Relaxed surfaces of Co2PS3 (P21)

Miller indices refer to the conventional cell with roughly a = 5.4 Å, b = 5.5 Å, c = 5.5 Å, beta = 90.3°. A slab's termination, or an adsorbate's site, needn't be the most stable one. Unless it was free, the lattice is the bulk crystal's, which may come from another functional.

A (100) slab (8 Co, 4 P and 12 S atoms, net moment 4 μB), relaxed in r2SCAN with the first 12 atoms held:
24
Lattice="5.4654 0 0 0 5.5065 0 0 0 23.3779" pbc="T T F"
S 0.646 0.595 5.709
S 2.125 3.381 5.686
Co 2.712 1.305 6.399
Co 0.074 4.065 6.442
S 4.889 1.896 6.867
S 3.36 4.648 6.875
S 2.128 1.932 8.497
P 0.641 4.704 8.497
Co 0 1.28 9.103
Co 2.733 4.083 9.098
P 3.373 0.659 9.704
S 4.861 3.432 9.704
S 0.63 0.673 11.167
S 2.142 3.442 11.178
Co 2.76 1.288 11.786
Co 0.023 4.051 11.828
S 4.873 1.903 12.417
S 3.38 4.659 12.44
P 0.64 4.633 14.019
S 2.135 1.872 14.064
Co 5.431 1.249 14.417
Co 2.799 4.031 14.398
P 3.478 0.48 15.062
S 4.858 3.311 15.159

A (100) slab with H2O added as an adsorbate (16 Co, 2 H, 1 O, 8 P and 24 S atoms, net moment 8 μB), relaxed in r2SCAN with the first 24 atoms held:
51
Lattice="5.4654 5.5065 0 -5.4654 5.5065 0 0 0 23.3779" pbc="T T F"
S -3.34 3.381 5.686
S 2.125 3.381 5.686
S -4.82 6.102 5.709
S 0.646 6.102 5.709
Co 0.074 4.065 6.442
Co -2.754 6.811 6.399
Co 2.712 6.811 6.399
Co 0.074 9.572 6.442
S -0.576 1.896 6.867
S -2.106 4.648 6.875
S 3.36 4.648 6.875
S -0.576 7.402 6.867
P 0.641 4.704 8.497
S -3.338 7.438 8.497
S 2.128 7.438 8.497
P 0.641 10.211 8.497
Co 0 1.28 9.103
Co -2.733 4.083 9.098
Co 2.733 4.083 9.098
Co 0 6.787 9.103
S -0.605 3.432 9.704
P -2.092 6.165 9.704
P 3.373 6.165 9.704
S -0.605 8.938 9.704
S 0.626 0.677 11.154
S -3.324 3.442 11.17
S 2.144 3.451 11.17
S 0.631 6.178 11.185
Co 0.011 4.047 11.811
Co -2.713 6.795 11.789
Co 2.758 6.802 11.772
Co 0.022 9.565 11.841
S -0.602 1.911 12.396
S -2.091 4.659 12.429
S 3.37 4.677 12.428
S -0.585 7.388 12.482
P 0.628 4.621 13.957
S -3.343 7.385 14.025
S 2.163 7.391 14.007
P 0.628 10.164 14.008
Co -0.036 1.265 14.424
Co 2.785 4.047 14.373
Co -2.679 4.051 14.39
Co -0.011 6.745 14.484
P -2.076 6.014 15.098
P 3.442 6.016 15.097
S -0.639 8.86 15.145
S -0.598 3.354 15.173
H 1.535 6.183 16.406
O 0.571 6.381 16.406
H 0.139 5.58 16.74

A (100) slab with H2O added as an adsorbate (16 Co, 2 H, 1 O, 8 P and 24 S atoms, net moment 8 μB), relaxed in r2SCAN with the first 24 atoms held:
51
Lattice="5.4654 5.5065 0 -5.4654 5.5065 0 0 0 23.3779" pbc="T T F"
S -0.615 3.275 5.715
S -0.615 8.782 5.715
P -1.996 5.95 5.808
P 3.47 5.95 5.808
Co -0.041 1.211 6.451
Co -2.676 3.995 6.475
Co 2.789 3.995 6.475
Co -0.041 6.718 6.451
S -3.337 7.342 6.809
S 2.129 7.342 6.809
P 0.631 4.598 6.855
P 0.631 10.104 6.855
S -0.593 1.857 8.446
S -2.108 4.623 8.437
S 3.358 4.623 8.437
S -0.593 7.363 8.446
Co 0.02 4.028 9.049
Co 0.02 9.535 9.049
Co -2.713 6.77 9.092
Co 2.752 6.77 9.092
S 0.625 0.669 9.704
S -3.326 3.435 9.695
S 2.14 3.435 9.695
S 0.625 6.175 9.704
S -0.604 3.424 11.199
P -2.105 6.161 11.181
P 3.363 6.163 11.181
S -0.608 8.931 11.182
Co 0.001 1.273 11.76
Co -2.735 4.074 11.764
Co 2.727 4.074 11.791
Co -0.008 6.778 11.788
S -3.353 7.43 12.349
S 2.113 7.44 12.343
P 0.633 4.689 12.406
P 0.651 10.208 12.369
S -0.568 1.879 13.942
S 3.365 4.657 13.945
S -2.122 4.653 13.956
S -0.575 7.397 13.969
Co -2.738 6.823 14.446
Co 2.721 6.811 14.431
Co 0.071 9.589 14.424
Co 0.056 4.067 14.472
S 2.17 3.402 15.137
S 0.659 6.132 15.136
S 0.629 0.662 15.188
S -3.307 3.379 15.175
H -1.467 3.582 16.479
O -0.49 3.618 16.457
H -0.198 2.712 16.644

A (100) slab with NH3 added as an adsorbate (16 Co, 3 H, 1 N, 8 P and 24 S atoms, net moment 8 μB), relaxed in r2SCAN with the first 24 atoms held:
52
Lattice="5.4654 5.5065 0 -5.4654 5.5065 0 0 0 23.3779" pbc="T T F"
S -3.34 3.381 5.686
S 2.125 3.381 5.686
S -4.82 6.102 5.709
S 0.646 6.102 5.709
Co 0.074 4.065 6.442
Co -2.754 6.811 6.399
Co 2.712 6.811 6.399
Co 0.074 9.572 6.442
S -0.576 1.896 6.867
S -2.106 4.648 6.875
S 3.36 4.648 6.875
S -0.576 7.402 6.867
P 0.641 4.704 8.497
S -3.338 7.438 8.497
S 2.128 7.438 8.497
P 0.641 10.211 8.497
Co 0 1.28 9.103
Co -2.733 4.083 9.098
Co 2.733 4.083 9.098
Co 0 6.787 9.103
S -0.605 3.432 9.704
P -2.092 6.165 9.704
P 3.373 6.165 9.704
S -0.605 8.938 9.704
S 0.629 0.676 11.153
S -3.323 3.44 11.171
S 2.142 3.452 11.17
S 0.629 6.179 11.186
Co 0.011 4.05 11.815
Co -2.714 6.796 11.787
Co 2.756 6.801 11.774
Co 0.022 9.562 11.841
S -0.601 1.91 12.395
S -2.09 4.658 12.43
S 3.369 4.677 12.425
S -0.587 7.386 12.477
P 0.626 4.626 13.974
S -3.345 7.385 14.018
S 2.158 7.388 14.022
P 0.634 10.164 14.005
Co -0.037 1.263 14.411
Co -2.679 4.049 14.394
Co 2.78 4.047 14.379
Co -0.019 6.737 14.515
P -2.098 6.019 15.111
P 3.461 6.013 15.083
S -0.643 8.862 15.144
S -0.603 3.342 15.169
N 0.497 6.361 16.412
H 1.515 6.298 16.507
H 0.104 5.488 16.754
H 0.159 7.116 17
